Relaxed structures: Al0.6875Ga0.3125As0.4375Sb0.5625/In0.5Ga0.5As0.3125Sb0.6875 on In0.75Al0.25As(001)

Each layer is strained to the substrate's lattice, and an alloy is one quasirandom cell.

Bulk Al0.6875Ga0.3125As0.4375Sb0.5625, strained in its (001) plane (11 Al, 7 As, 5 Ga and 9 Sb atoms), relaxed in r2SCAN+rVV10:
32
Lattice="8.4584 0 0 0 8.4584 0 0 0 11.7697" pbc="T T T"
Al 8.332 4.116 0.744
Al 8.348 0.103 0.768
Al 4.349 0.001 0.876
Al 4.363 4.228 0.851
Sb 2.083 4.194 2.248
Sb 2.085 0.033 2.251
As 6.385 0.027 2.28
As 6.386 4.196 2.275
Ga 6.437 6.339 3.609
Al 6.361 2.113 3.687
Al 1.983 6.354 3.76
Al 2.117 2.1 3.864
As 4.285 2.094 5.11
As 8.42 2.101 5.112
Sb 4.264 6.351 5.131
As 8.398 6.362 5.125
Ga 8.43 4.227 6.439
Ga 8.371 0.012 6.518
Ga 4.25 4.111 6.537
Al 4.35 0.122 6.609
Sb 2.089 0.031 8.042
As 6.387 0.054 8.017
Sb 2.078 4.193 8.033
Sb 6.375 4.201 8.037
Al 6.353 6.467 9.402
Al 6.453 2.017 9.532
Ga 2.112 6.341 9.555
Al 1.974 2.109 9.68
Sb 4.286 6.36 11.046
Sb 4.271 2.099 11.052
As 8.383 2.094 11.072
Sb 8.408 6.353 11.051

Bulk In0.5Ga0.5As0.3125Sb0.6875, strained in its (001) plane (5 As, 8 Ga, 8 In and 11 Sb atoms), relaxed in r2SCAN+rVV10:
32
Lattice="8.4584 0 0 0 8.4584 0 0 0 12.7317" pbc="T T T"
Ga 0.04 4.252 0.854
Ga 4.201 4.259 0.895
In 0.131 8.429 0.934
Ga 4.078 8.415 0.989
Sb 6.369 4.305 2.357
Sb 2.101 4.224 2.451
Sb 6.259 8.382 2.476
As 2.186 0.021 2.582
Ga 2.067 6.406 3.925
Ga 2.14 2.076 4.011
Ga 6.419 6.295 4.026
In 6.309 2.166 4.126
As 0.046 6.333 5.349
As 0.142 2.121 5.457
Sb 4.204 6.252 5.463
As 4.073 2.236 5.564
In 0.064 8.422 6.935
In 4.185 0.074 7.028
In 0.129 4.26 7.008
Ga 4.081 4.188 7.087
Sb 6.249 4.204 8.559
Sb 6.379 0.02 8.662
As 2.197 4.313 8.67
Sb 2.099 8.36 8.805
In 2.147 2.241 10.282
Ga 2.165 6.201 10.27
In 6.303 2.136 10.401
In 6.299 6.318 10.359
Sb 0.125 6.247 11.918
Sb 0.035 2.198 12.039
Sb 4.101 6.345 12.052
Sb 4.18 2.092 12.175

A superlattice of the two layers (18 Al, 21 As, 20 Ga, 10 In and 27 Sb atoms), relaxed in r2SCAN:
96
Lattice="8.4584 0 0 0 8.4584 0 0 0 36.7553" pbc="T T T"
Al 8.374 0.009 0.626
Al 8.401 4.208 0.611
Al 4.341 0.078 0.748
Al 4.31 4.131 0.755
As 6.395 0.033 2.144
As 6.398 4.185 2.12
Sb 2.09 0.012 2.162
Sb 2.08 4.206 2.212
Ga 6.416 6.334 3.498
Al 6.391 2.114 3.582
Al 2.004 6.363 3.721
Al 2.098 2.084 3.791
As 4.295 2.089 5.033
As 8.415 2.097 5.069
Sb 4.281 6.351 5.093
As 8.385 6.361 5.052
Ga 8.428 4.231 6.403
Ga 8.365 0.005 6.482
Ga 4.257 4.099 6.497
Al 4.359 0.129 6.572
Sb 2.089 0.031 8.025
As 6.387 0.054 8.005
Sb 2.08 4.192 8.016
Sb 6.376 4.199 8.026
Al 6.353 6.469 9.41
Al 6.455 2.013 9.538
Ga 2.11 6.341 9.563
Al 1.971 2.109 9.685
Sb 4.274 2.09 11.074
As 8.378 2.094 11.103
Sb 4.289 6.371 11.07
Sb 8.402 6.356 11.086
Al 8.347 0.109 12.597
Al 8.314 4.114 12.57
Al 4.378 4.228 12.638
Al 4.341 0.003 12.703
Sb 2.103 4.186 14.031
Sb 2.08 0.045 14.108
As 6.378 0.034 14.132
As 6.36 4.196 14.133
Ga 6.423 6.352 15.497
Al 6.327 2.108 15.579
Al 1.981 6.32 15.571
Al 2.139 2.141 15.712
As 8.436 2.184 16.944
As 8.431 6.287 16.977
Sb 4.214 6.366 17.017
As 4.252 2.09 17.068
Ga 8.447 4.213 18.36
In 0.054 0.033 18.509
Ga 4.243 4.152 18.468
Ga 4.153 0.074 18.591
Sb 2.083 4.21 19.975
Sb 6.382 4.255 19.978
As 2.178 0.059 20.118
Sb 6.263 8.439 20.154
Ga 2.07 6.414 21.472
Ga 2.12 2.09 21.608
Ga 6.419 6.287 21.622
In 6.329 2.187 21.831
As 0.058 6.333 22.953
As 0.168 2.128 23.134
Sb 4.193 6.253 23.07
As 4.052 2.242 23.206
In 0.072 8.407 24.594
In 4.18 0.069 24.678
Ga 4.073 4.199 24.737
In 0.131 4.281 24.673
Sb 6.241 4.213 26.24
Sb 6.376 0.022 26.342
As 2.2 4.316 26.347
Sb 2.105 8.349 26.486
In 2.152 2.24 27.974
Ga 2.168 6.191 27.972
In 6.298 2.14 28.113
In 6.293 6.323 28.071
Sb 0.135 6.23 29.638
Sb 0.047 2.219 29.758
Sb 4.086 6.338 29.785
Sb 4.165 2.096 29.914
Ga 0.06 4.254 31.358
Ga 4.186 4.263 31.399
In 0.167 8.43 31.369
Ga 4.05 8.407 31.476
Sb 6.372 4.322 32.852
Sb 6.283 8.356 32.88
Sb 2.104 4.223 33.024
As 2.163 0.004 33.114
In 6.324 2.117 34.534
Ga 6.439 6.335 34.514
Ga 2.041 6.413 34.538
Ga 2.132 2.046 34.595
As 0.06 2.094 36.018
Sb 4.265 6.334 36.013
As 8.44 6.355 35.989
As 4.174 2.104 36.083
